Relaxed structures from a DFT study of an O vacancy in amorphous In-Ga-Zn oxide (In:Ga:Zn = 2:1:2)

They can include metastable forms and reference structures, such as a clean host or a free molecule. Learned potentials proposed many of the starting structures, and made any amorphous part.

A periodic cell (Ga14In28O90Zn28, charge +2), relaxed in HSE06:
160
Lattice="12.712 0 0 0 12.712 0 0 0 12.712" pbc="T T T"
In 6.506 3.444 0.048
Ga 1.741 4.346 0
O 7.943 7.575 0.254
In 0.512 11.955 0.343
In 8.894 5.737 0.357
O 7.873 1.973 0.62
O 10.223 0.476 0.724
O 0.364 5.556 0.668
O 9.984 3.592 0.842
Zn 3.607 6.404 0.803
Zn 11.845 3.911 0.862
In 1.273 8.849 0.9
O 7.426 11.792 0.929
O 9.734 9.835 1.001
O 5.156 2.145 1.109
Zn 6.187 8.328 1.124
O 5.381 6.562 1.409
Zn 3.759 11.196 1.438
O 2.743 4.785 1.612
O 10.383 6.641 1.619
Ga 10.716 8.46 1.646
O 7.369 4.612 1.732
O 1.836 10.831 1.742
Zn 6.432 0.633 1.752
O 0.069 0.659 1.752
O 4.559 9.499 1.974
Zn 3.765 3.189 2.116
Zn 8.326 10.485 2.207
In 8.639 3.055 2.48
O 1.865 7.458 2.456
O 12.306 9.108 2.463
O 12.651 3.508 2.598
In 11.018 0.161 2.685
O 4.958 12.159 2.699
O 2.711 1.766 2.845
Ga 0.945 1.954 2.776
In 1.118 5.356 2.825
Ga 6.085 5.629 2.808
O 6.992 9.267 2.785
O 9.519 11.597 3.273
O 7.223 1.682 3.354
O 5.109 4.055 3.41
In 3.556 8.361 3.407
Ga 5.699 10.551 3.42
Zn 10.493 6.285 3.589
O 9.889 8.501 3.602
Zn 1.389 10.796 3.616
O 9.94 1.613 3.724
O 9.68 4.419 3.717
Ga 0.344 8.069 3.793
Zn 3.665 0.427 3.922
O 12.422 6.383 3.923
O 7.267 6.317 4.123
O 4.638 6.744 4.07
Zn 8.028 8.189 4.06
O 12.225 11.605 4.119
Ga 5.926 2.626 4.324
O 0.167 1.687 4.488
O 2.1 4.522 4.457
O 1.772 9.036 4.524
In 10.681 10.194 4.546
In 8.373 0.228 4.578
In 11.091 3.126 4.622
O 4.542 9.774 4.633
O 6.933 11.411 4.593
Zn 3.848 5.06 4.706
O 2.212 12.134 4.771
O 4.822 1.429 5.097
Ga 0.575 0.052 5.234
In 8.367 4.989 5.425
O 6.832 3.547 5.599
O 12.063 8.724 5.551
Zn 1.415 3.337 5.654
O 10.137 6.205 5.719
In 5.863 7.074 5.786
O 7.377 8.602 5.917
O 9.541 11.31 5.919
O 12.246 3.658 6.242
O 9.564 3.441 6.299
Zn 1.18 8.74 6.415
O 7.721 0.657 6.547
O 4.574 5.381 6.47
In 7.471 10.655 6.457
Zn 5.738 0.643 6.604
Ga 11.019 7.574 6.557
In 4.06 10.096 6.559
O 12.585 12.614 6.914
O 1.737 2.161 7.088
O 7.336 5.941 7.084
O 4.678 8.181 7.099
Zn 10.552 12.35 7.133
O 2.16 10.172 7.318
O 5.495 11.439 7.261
In 5.863 4.012 7.382
In 10.75 4.707 7.445
O 9.826 8.622 7.429
Zn 8.662 2.143 7.469
Zn 8.068 7.714 7.643
O 1.681 7.383 7.673
In 12.467 2.118 7.817
O 4.897 2.098 7.904
In 3.704 6.588 8.027
O 11.596 6.579 8.027
O 10.466 1.373 8.075
Ga 3.101 1.725 8.209
O 7.99 10.157 8.434
In 1.097 11.724 8.407
O 2.949 12.638 8.485
O 7.383 3.091 8.667
In 0.703 5.777 8.74
O 2.601 4.973 8.765
Ga 9.82 9.793 8.84
O 12.229 3.933 8.938
O 10.524 11.453 8.86
Zn 2.166 9.025 9.05
Zn 4.582 11.769 9.083
O 9.644 4.957 9.196
O 5.468 5.135 9.193
O 0.466 10.021 9.434
O 0.191 0.822 9.524
Zn 6.154 1.872 9.569
In 7.6 5.122 9.612
O 8.152 7.304 9.64
Zn 7.369 11.485 9.566
Zn 10.235 6.856 9.769
O 3.452 7.696 9.804
O 2.852 2.36 9.934
In 10.926 0.363 10.033
O 3.647 10.325 9.993
O 6.063 12.701 9.984
In 3.915 4.157 10.202
O 10.54 8.859 10.279
Zn 10.962 3.982 10.517
O 0.449 6.657 10.617
O 10.21 2.071 10.95
In 1.135 1.968 11.026
Ga 12.136 9.747 11
Zn 2.265 6.914 11.083
Zn 4.305 8.812 11.139
O 8.233 10.705 11.124
O 5.266 2.72 11.154
In 7.904 8.608 11.248
Zn 2.709 11.253 11.297
O 10.561 5.792 11.546
O 7.682 4.707 11.643
O 11.455 11.519 11.619
O 3.052 5.242 11.739
O 1.896 0.193 11.837
O 0.029 3.514 11.818
O 5.968 9.252 11.942
O 1.069 10.232 11.999
Ga 12.104 6.573 12.138
In 3.955 1.349 12.251
Zn 6.17 11.172 12.309
O 4.37 11.998 12.436
Ga 9.57 2.012 12.64
O 2.928 8.008 12.571
O 12.062 8.367 12.6
In 9.457 11.483 12.576
O 2.375 2.617 12.703

A periodic cell (Ga14In28O90Zn28), relaxed in r2SCAN:
160
Lattice="12.712 0 0 0 12.712 0 0 0 12.712" pbc="T T T"
Ga 1.822 4.255 0.032
O 2.551 2.515 0.102
In 8.953 5.739 0.206
In 0.52 11.864 0.341
O 7.917 1.948 0.557
O 10.231 0.428 0.743
O 9.971 3.591 0.691
O 0.378 5.545 0.686
Zn 3.8 6.172 0.712
Zn 11.831 3.86 0.751
In 1.852 8.885 0.925
O 9.499 9.64 0.891
O 5.219 2.046 1.043
O 7.365 11.738 0.986
Zn 5.615 8.468 1.343
O 5.53 6.538 1.36
Ga 10.822 8.498 1.41
Zn 3.725 11.271 1.509
O 10.285 6.734 1.581
Zn 6.54 0.642 1.651
O 0.125 0.703 1.702
O 7.423 4.585 1.678
O 2.756 4.774 1.651
O 1.773 10.934 1.828
Zn 3.763 3.066 1.932
O 3.917 9.324 1.862
Zn 8.241 10.421 2.181
In 8.755 3.025 2.364
O 1.677 7.524 2.525
In 11.052 0.148 2.629
O 12.597 3.513 2.564
O 11.957 9.27 2.702
Ga 0.949 1.982 2.755
In 1.023 5.398 2.794
Ga 6.178 5.571 2.759
O 6.71 9.349 2.812
O 4.921 12.159 2.752
O 2.717 1.853 2.975
O 9.506 11.547 3.178
O 7.285 1.658 3.294
O 5.123 4.029 3.306
Zn 10.324 6.455 3.574
In 3.391 8.352 3.649
O 10.006 1.632 3.697
O 9.671 4.481 3.665
Ga 5.715 10.745 3.652
Zn 1.318 10.839 3.678
Ga 0.202 8.105 3.791
O 12.271 6.409 3.892
O 9.639 8.413 3.869
Zn 3.624 0.451 3.967
O 4.584 6.751 4.027
O 7.213 6.347 4.131
O 12.219 11.706 4.149
Ga 5.959 2.596 4.222
Zn 7.799 8.322 4.188
In 10.663 10.16 4.426
O 0.241 1.778 4.508
O 2.007 4.659 4.489
Zn 3.829 4.994 4.545
In 8.473 0.246 4.569
In 11.139 3.213 4.562
O 1.627 9.083 4.592
O 4.42 9.909 4.627
O 7.013 11.44 4.707
O 2.231 12.136 4.845
O 4.862 1.43 5.064
Ga 0.602 0.132 5.248
In 8.351 4.978 5.386
O 6.821 3.532 5.523
Zn 1.438 3.361 5.648
O 11.98 8.741 5.612
O 10.068 6.202 5.812
In 5.793 7.024 5.793
O 9.601 11.396 5.849
O 7.203 8.7 6.075
O 9.563 3.43 6.245
O 12.255 3.706 6.246
O 4.5 5.285 6.369
O 7.711 0.662 6.534
Zn 1.057 8.719 6.489
Zn 5.74 0.646 6.592
Ga 10.874 7.648 6.599
In 3.966 10.157 6.603
In 7.559 10.794 6.637
O 12.626 0.01 6.919
O 4.442 8.134 6.929
O 1.77 2.204 7.109
O 7.271 5.926 7.055
Zn 10.646 12.318 7.104
In 5.808 3.933 7.301
O 5.472 11.455 7.253
Zn 8.67 2.138 7.424
In 10.72 4.748 7.41
O 2.058 10.14 7.364
O 9.696 8.733 7.466
O 1.63 7.315 7.647
Zn 7.99 7.727 7.677
In 12.475 2.146 7.83
O 4.862 2.034 7.893
In 3.627 6.478 7.94
O 10.435 1.368 8.024
O 11.505 6.672 8.081
Ga 3.073 1.592 8.229
In 0.917 11.666 8.506
O 2.894 12.509 8.5
O 7.363 3.083 8.591
O 8.286 10.725 8.563
In 0.625 5.802 8.743
O 2.52 4.921 8.816
O 11.064 11.373 8.782
O 12.198 3.98 8.923
Ga 9.941 9.903 8.891
O 5.392 5.106 9.08
Zn 2.257 8.987 9.077
Zn 4.639 11.736 9.094
O 9.593 4.966 9.158
O 0.157 0.821 9.543
Zn 6.222 1.831 9.521
In 7.534 5.174 9.502
O 8.084 7.308 9.602
O 0.6 9.894 9.568
O 3.529 7.609 9.722
Zn 10.162 6.927 9.752
In 10.788 0.432 9.964
O 2.886 2.21 9.991
O 3.806 10.216 9.981
Zn 7.654 11.838 9.982
O 5.966 0.026 10.058
In 3.919 4.047 10.132
O 10.611 8.873 10.288
Zn 10.895 4.063 10.455
O 0.529 6.736 10.622
O 8.991 0.232 10.987
O 10.693 2.261 11.05
Zn 2.375 6.749 10.997
In 1.125 1.863 11.096
O 5.326 2.71 11.09
Zn 4.446 8.655 11.061
Ga 12.239 9.633 11.091
O 7.973 10.396 11.313
Zn 2.821 11.153 11.274
O 7.642 4.721 11.55
O 10.674 5.808 11.47
O 3.163 5.107 11.746
In 7.984 8.298 11.661
O 1.943 0.085 11.809
O 11.569 11.289 11.81
O 0.284 3.55 11.868
In 4.059 1.231 12.091
Ga 12.207 6.575 12.137
O 1.313 10.097 12.054
O 5.918 8.987 12.201
Zn 6.231 10.966 12.304
Ga 9.548 1.819 12.406
O 3.139 7.749 12.474
In 9.425 11.44 12.485
O 4.422 11.862 12.466
In 6.545 3.413 12.705
O 12.12 8.361 12.675

A periodic cell (Ga14In28O90Zn28), relaxed in HSE06:
160
Lattice="12.712 0 0 0 12.712 0 0 0 12.712" pbc="T T T"
Ga 1.831 4.232 0.032
O 2.586 2.502 0.087
In 8.915 5.833 0.169
In 0.519 11.844 0.351
O 7.931 1.943 0.553
O 10.238 0.396 0.738
O 10.006 3.515 0.721
O 0.379 5.527 0.675
Zn 3.8 6.161 0.715
Zn 11.849 3.845 0.758
In 1.883 8.878 0.923
O 9.513 9.667 0.908
O 7.354 11.749 0.982
O 5.245 2.073 1.053
O 5.514 6.539 1.401
Zn 5.618 8.466 1.352
Ga 10.823 8.502 1.387
Zn 3.725 11.273 1.518
O 2.749 4.762 1.645
O 10.253 6.75 1.572
O 0.116 0.662 1.734
Zn 6.567 0.661 1.656
O 7.438 4.59 1.657
O 1.772 10.918 1.821
O 3.916 9.319 1.868
Zn 3.766 3.065 1.95
Zn 8.236 10.445 2.168
In 8.761 3.039 2.362
O 1.679 7.526 2.513
In 11.03 0.143 2.631
O 12.619 3.506 2.566
O 11.938 9.26 2.701
Ga 0.935 1.963 2.761
In 1.027 5.389 2.788
Ga 6.203 5.547 2.753
O 6.713 9.365 2.819
O 4.91 12.145 2.77
O 2.704 1.846 2.962
O 9.493 11.556 3.198
O 7.302 1.679 3.302
O 5.134 4.039 3.322
Zn 10.325 6.454 3.559
In 3.379 8.363 3.649
O 10.004 1.624 3.705
O 9.662 4.472 3.676
Ga 5.71 10.744 3.67
Zn 1.295 10.841 3.668
Ga 0.197 8.103 3.773
O 12.275 6.409 3.861
O 9.634 8.407 3.908
Zn 3.617 0.461 3.973
O 7.199 6.339 4.133
O 4.555 6.784 4.081
Ga 5.973 2.605 4.234
Zn 7.789 8.316 4.185
O 12.193 11.698 4.152
In 10.651 10.152 4.422
O 0.226 1.775 4.513
O 2.012 4.657 4.478
In 8.469 0.241 4.573
In 11.108 3.201 4.577
Zn 3.829 5.017 4.566
O 1.616 9.077 4.575
O 4.414 9.902 4.639
O 7.002 11.45 4.724
O 2.202 12.15 4.815
O 4.875 1.431 5.054
Ga 0.578 0.125 5.239
In 8.346 4.99 5.394
O 6.815 3.551 5.537
Zn 1.406 3.355 5.622
O 11.98 8.736 5.608
O 10.069 6.193 5.814
In 5.788 7.021 5.806
O 9.597 11.382 5.852
O 7.191 8.701 6.072
O 9.556 3.453 6.25
O 12.234 3.694 6.237
O 4.495 5.288 6.4
O 7.72 0.678 6.518
Zn 1.063 8.729 6.48
Zn 5.748 0.638 6.58
Ga 10.873 7.643 6.586
In 3.996 10.123 6.616
In 7.562 10.778 6.629
O 12.639 0.003 6.921
O 7.261 5.937 7.044
O 4.477 8.129 6.974
O 1.765 2.231 7.115
Zn 10.656 12.313 7.097
O 5.47 11.444 7.248
In 5.81 3.941 7.311
Zn 8.665 2.154 7.413
In 10.722 4.76 7.404
O 2.084 10.143 7.357
O 9.701 8.708 7.478
O 1.628 7.311 7.633
Zn 7.981 7.73 7.681
In 12.481 2.161 7.83
O 4.862 2.042 7.88
In 3.61 6.49 7.945
O 10.449 1.382 7.995
O 11.516 6.665 8.061
Ga 3.074 1.611 8.218
O 8.274 10.689 8.547
In 0.94 11.688 8.496
O 2.893 12.532 8.508
O 7.361 3.09 8.593
In 0.623 5.813 8.743
O 11.037 11.389 8.787
O 12.189 3.996 8.907
O 2.522 4.958 8.856
Ga 9.946 9.904 8.877
O 9.583 4.992 9.137
O 5.406 5.084 9.099
Zn 2.261 9.01 9.076
Zn 4.642 11.744 9.089
O 0.148 0.839 9.536
Zn 6.208 1.835 9.518
In 7.536 5.171 9.513
O 8.061 7.304 9.607
O 0.617 9.944 9.575
Zn 10.159 6.939 9.744
O 3.515 7.622 9.718
In 10.775 0.47 9.925
O 5.993 0.017 10.032
O 2.888 2.233 9.971
O 3.806 10.235 9.993
Zn 7.675 11.82 9.971
In 3.924 4.048 10.14
O 10.635 8.877 10.261
Zn 10.86 4.071 10.433
O 0.537 6.718 10.624
O 9.025 0.186 10.967
O 10.645 2.272 11.024
Zn 2.389 6.726 10.99
In 1.156 1.848 11.081
O 5.329 2.703 11.102
Zn 4.43 8.665 11.065
Ga 12.25 9.632 11.09
O 7.975 10.383 11.318
Zn 2.806 11.163 11.281
O 7.657 4.715 11.55
O 10.666 5.803 11.476
In 7.945 8.3 11.639
O 1.905 0.075 11.817
O 3.17 5.09 11.752
O 0.308 3.5 11.889
O 11.587 11.25 11.851
In 4.093 1.242 12.129
Ga 12.209 6.561 12.132
O 1.321 10.072 12.065
O 5.908 8.995 12.206
Zn 6.232 10.975 12.307
Ga 9.586 1.82 12.44
O 3.144 7.734 12.472
In 9.453 11.42 12.457
O 4.414 11.89 12.473
In 6.581 3.399 12.693
O 12.105 8.342 12.658

A periodic cell (Ga14In28O90Zn28), relaxed in r2SCAN:
160
Lattice="12.712 0 0 0 12.712 0 0 0 12.712" pbc="T T T"
In 6.521 3.401 0.028
Ga 1.798 4.28 0.062
O 12.19 8.333 0.065
O 2.436 2.522 0.185
In 8.966 5.693 0.254
In 0.507 11.847 0.383
O 7.895 1.938 0.603
O 9.956 3.571 0.733
O 0.382 5.532 0.742
Zn 3.829 6.17 0.737
O 10.232 0.392 0.752
Zn 11.817 3.858 0.791
O 7.368 11.722 0.81
In 1.844 8.852 0.928
O 9.492 9.612 0.899
O 5.178 2.057 1.063
Zn 5.635 8.538 1.268
O 5.558 6.602 1.365
Ga 10.823 8.479 1.454
Zn 6.545 0.637 1.632
O 10.282 6.716 1.621
Zn 3.658 11.287 1.571
O 0.111 0.688 1.743
O 7.402 4.587 1.708
O 2.772 4.798 1.684
O 3.932 9.338 1.862
O 1.735 10.897 1.869
Zn 3.751 3.089 1.995
Zn 8.216 10.451 2.125
In 8.736 3.03 2.406
O 1.678 7.519 2.55
In 11.028 0.141 2.649
O 12.59 3.502 2.604
O 4.935 12.172 2.741
Ga 0.941 1.966 2.785
In 1.03 5.387 2.839
Ga 6.162 5.603 2.777
O 11.943 9.261 2.757
O 6.714 9.38 2.788
O 2.71 1.844 3.006
O 9.459 11.55 3.17
O 7.263 1.645 3.303
O 5.124 4.039 3.331
Zn 10.32 6.467 3.629
In 3.392 8.342 3.642
Ga 5.702 10.745 3.644
O 9.991 1.635 3.713
O 9.665 4.49 3.704
Zn 1.283 10.809 3.719
Ga 0.195 8.094 3.836
O 12.274 6.399 3.934
O 9.623 8.411 3.858
Zn 3.613 0.449 4.002
O 4.583 6.735 4.037
Ga 5.957 2.598 4.247
O 7.21 6.351 4.152
Zn 7.784 8.32 4.167
O 12.191 11.695 4.164
In 10.638 10.152 4.434
O 0.237 1.757 4.547
O 2.012 4.626 4.525
In 8.461 0.243 4.591
In 11.135 3.206 4.58
Zn 3.831 4.983 4.587
O 1.621 9.055 4.636
O 4.404 9.91 4.612
O 6.971 11.456 4.72
O 2.211 12.123 4.864
O 4.838 1.45 5.091
Ga 0.568 0.101 5.283
In 8.351 4.99 5.423
O 6.815 3.539 5.55
Zn 1.437 3.32 5.678
O 11.94 8.755 5.681
In 5.798 7.01 5.81
O 9.575 11.382 5.839
O 10.037 6.259 5.877
O 7.213 8.671 6.07
O 9.562 3.445 6.281
O 12.253 3.692 6.263
O 4.511 5.272 6.404
O 7.683 0.706 6.515
Zn 1.024 8.721 6.542
Zn 5.726 0.642 6.601
In 3.943 10.155 6.584
In 7.528 10.754 6.611
Ga 10.824 7.709 6.721
O 4.439 8.135 6.923
O 12.579 12.652 6.95
O 1.752 2.161 7.146
O 7.261 5.913 7.091
Zn 10.584 12.177 7.21
In 5.814 3.905 7.346
O 5.427 11.463 7.261
Zn 8.661 2.133 7.438
In 10.734 4.761 7.43
O 2.059 10.151 7.377
O 1.643 7.34 7.717
Zn 7.988 7.686 7.72
O 9.649 8.729 7.679
In 12.432 2.117 7.825
O 10.405 1.325 8.019
O 4.855 1.999 7.969
In 3.639 6.484 7.96
O 11.535 6.65 8.106
Ga 3.051 1.593 8.298
O 8.23 10.853 8.49
In 0.926 11.679 8.533
O 2.893 12.514 8.597
O 7.352 3.027 8.65
O 2.538 4.92 8.828
In 0.64 5.795 8.791
O 12.21 3.961 8.94
O 10.947 11.328 8.935
O 5.409 5.084 9.115
Zn 2.296 8.991 9.089
Zn 4.653 11.716 9.102
O 9.611 4.95 9.194
Ga 9.749 9.894 9.221
O 0.117 0.825 9.541
Zn 6.209 1.761 9.596
In 7.55 5.137 9.55
O 0.666 9.93 9.604
O 8.077 7.264 9.664
O 3.591 7.614 9.745
Zn 10.199 6.893 9.78
In 10.736 0.448 9.968
O 3.815 10.231 10.03
Zn 7.666 11.791 10.032
O 2.842 2.227 10.06
In 3.92 4.048 10.155
O 5.96 12.636 10.225
O 10.795 8.725 10.314
Zn 10.934 4.049 10.494
O 0.578 6.706 10.686
O 8.58 10.19 10.92
O 8.947 0.245 11.048
Zn 2.43 6.769 11.021
In 1.026 1.888 11.109
O 10.688 2.242 11.093
O 5.299 2.684 11.12
Zn 4.501 8.692 11.076
Ga 12.295 9.596 11.109
Zn 2.748 11.194 11.242
O 10.692 5.774 11.53
O 7.645 4.687 11.594
In 8.047 8.265 11.694
O 1.844 0.109 11.805
O 3.169 5.098 11.782
O 0.241 3.603 11.864
O 11.604 11.229 11.863
In 3.942 1.292 12.135
O 6.033 9.195 12.132
O 1.332 10.083 12.079
Ga 12.219 6.567 12.18
Zn 6.028 11.176 12.253
Ga 9.515 1.775 12.43
O 3.218 7.771 12.489
In 9.503 11.386 12.451
O 4.26 11.937 12.52

A periodic cell (Ga14In28O90Zn28), relaxed in HSE06:
160
Lattice="12.712 0 0 0 12.712 0 0 0 12.712" pbc="T T T"
In 6.548 3.391 0.023
Ga 1.804 4.26 0.059
O 12.179 8.319 0.054
O 2.469 2.511 0.161
In 8.955 5.742 0.229
In 0.511 11.835 0.388
O 7.907 1.937 0.601
O 10.234 0.372 0.749
O 9.97 3.535 0.743
O 0.385 5.516 0.727
Zn 3.823 6.164 0.741
Zn 11.826 3.842 0.784
O 7.356 11.733 0.813
In 1.866 8.848 0.924
O 9.506 9.64 0.914
O 5.199 2.08 1.073
Zn 5.638 8.53 1.281
O 5.539 6.596 1.404
Ga 10.825 8.482 1.43
Zn 6.565 0.651 1.64
O 10.253 6.732 1.619
Zn 3.66 11.283 1.578
O 7.411 4.583 1.697
O 2.763 4.786 1.676
O 0.102 0.649 1.768
O 3.929 9.331 1.867
O 1.734 10.882 1.858
Zn 3.752 3.09 2.017
Zn 8.211 10.472 2.115
In 8.743 3.039 2.401
O 1.679 7.522 2.535
In 11.007 0.135 2.649
O 12.606 3.494 2.591
Ga 0.923 1.95 2.787
In 1.028 5.376 2.828
Ga 6.181 5.577 2.773
O 11.923 9.25 2.757
O 6.715 9.395 2.796
O 4.921 12.157 2.76
O 2.692 1.837 2.99
O 9.447 11.558 3.19
O 7.277 1.664 3.311
O 5.129 4.047 3.348
Zn 10.323 6.468 3.621
In 3.379 8.352 3.643
O 9.987 1.627 3.716
O 9.656 4.478 3.715
Ga 5.697 10.743 3.663
Zn 1.261 10.813 3.706
Ga 0.192 8.091 3.814
O 12.28 6.398 3.908
O 9.616 8.407 3.901
Zn 3.603 0.46 4.005
O 4.552 6.766 4.088
O 7.193 6.342 4.154
Zn 7.772 8.313 4.166
O 12.163 11.688 4.165
Ga 5.969 2.607 4.258
In 10.626 10.144 4.434
O 0.213 1.755 4.545
O 2.013 4.619 4.507
In 8.457 0.236 4.598
In 11.1 3.192 4.6
Zn 3.825 5.007 4.609
O 1.607 9.05 4.616
O 4.396 9.904 4.624
O 6.962 11.462 4.738
O 2.176 12.14 4.831
O 4.85 1.448 5.08
Ga 0.54 0.097 5.271
In 8.346 5 5.429
O 6.809 3.555 5.561
Zn 1.403 3.316 5.652
O 11.936 8.752 5.683
In 5.791 7.005 5.82
O 9.573 11.369 5.847
O 10.037 6.248 5.883
O 7.197 8.671 6.068
O 9.556 3.465 6.285
O 12.23 3.678 6.256
O 4.503 5.276 6.435
O 7.696 0.718 6.504
Zn 1.03 8.733 6.529
Zn 5.737 0.634 6.587
In 3.98 10.122 6.601
In 7.534 10.738 6.605
Ga 10.823 7.703 6.712
O 4.471 8.129 6.965
O 12.592 12.643 6.952
O 1.747 2.186 7.15
O 7.249 5.921 7.077
Zn 10.598 12.175 7.209
O 5.428 11.456 7.256
Zn 8.663 2.146 7.434
In 5.823 3.92 7.356
In 10.734 4.769 7.426
O 2.09 10.153 7.365
O 1.64 7.342 7.706
Zn 7.973 7.687 7.726
O 9.652 8.698 7.694
In 12.441 2.132 7.832
O 10.424 1.339 8.003
O 4.862 2.013 7.954
In 3.622 6.497 7.964
O 11.545 6.642 8.089
Ga 3.061 1.616 8.279
O 8.186 10.784 8.492
In 0.969 11.706 8.511
O 2.906 12.54 8.585
O 7.355 3.036 8.653
In 0.64 5.808 8.791
O 12.207 3.977 8.924
O 2.54 4.956 8.866
O 10.893 11.347 8.948
O 5.426 5.063 9.137
Zn 2.295 9.011 9.084
Zn 4.662 11.725 9.1
O 9.606 4.965 9.179
Ga 9.74 9.886 9.22
O 0.118 0.839 9.535
Zn 6.195 1.772 9.594
In 7.557 5.131 9.567
O 0.683 9.99 9.604
O 8.061 7.253 9.669
O 3.577 7.629 9.739
Zn 10.2 6.904 9.768
In 10.733 0.477 9.945
O 2.856 2.244 10.037
O 3.817 10.25 10.038
Zn 7.693 11.793 10.015
In 3.927 4.051 10.163
O 5.984 12.635 10.208
O 10.821 8.734 10.292
Zn 10.917 4.053 10.476
O 0.588 6.698 10.684
O 8.585 10.171 10.927
O 8.974 0.219 11.041
Zn 2.445 6.748 11.014
In 1.069 1.877 11.091
O 10.653 2.251 11.074
O 5.303 2.684 11.135
Zn 4.491 8.7 11.073
Ga 12.305 9.608 11.1
Zn 2.736 11.195 11.25
O 10.695 5.771 11.532
O 7.653 4.684 11.601
In 8.028 8.259 11.68
O 1.821 0.099 11.81
O 3.175 5.085 11.787
O 0.263 3.558 11.874
O 11.62 11.208 11.891
O 6.028 9.19 12.138
O 1.334 10.061 12.083
In 3.98 1.301 12.165
Ga 12.226 6.56 12.171
Zn 6.022 11.171 12.265
Ga 9.537 1.773 12.447
In 9.527 11.373 12.429
O 3.22 7.761 12.487
O 4.259 11.958 12.527
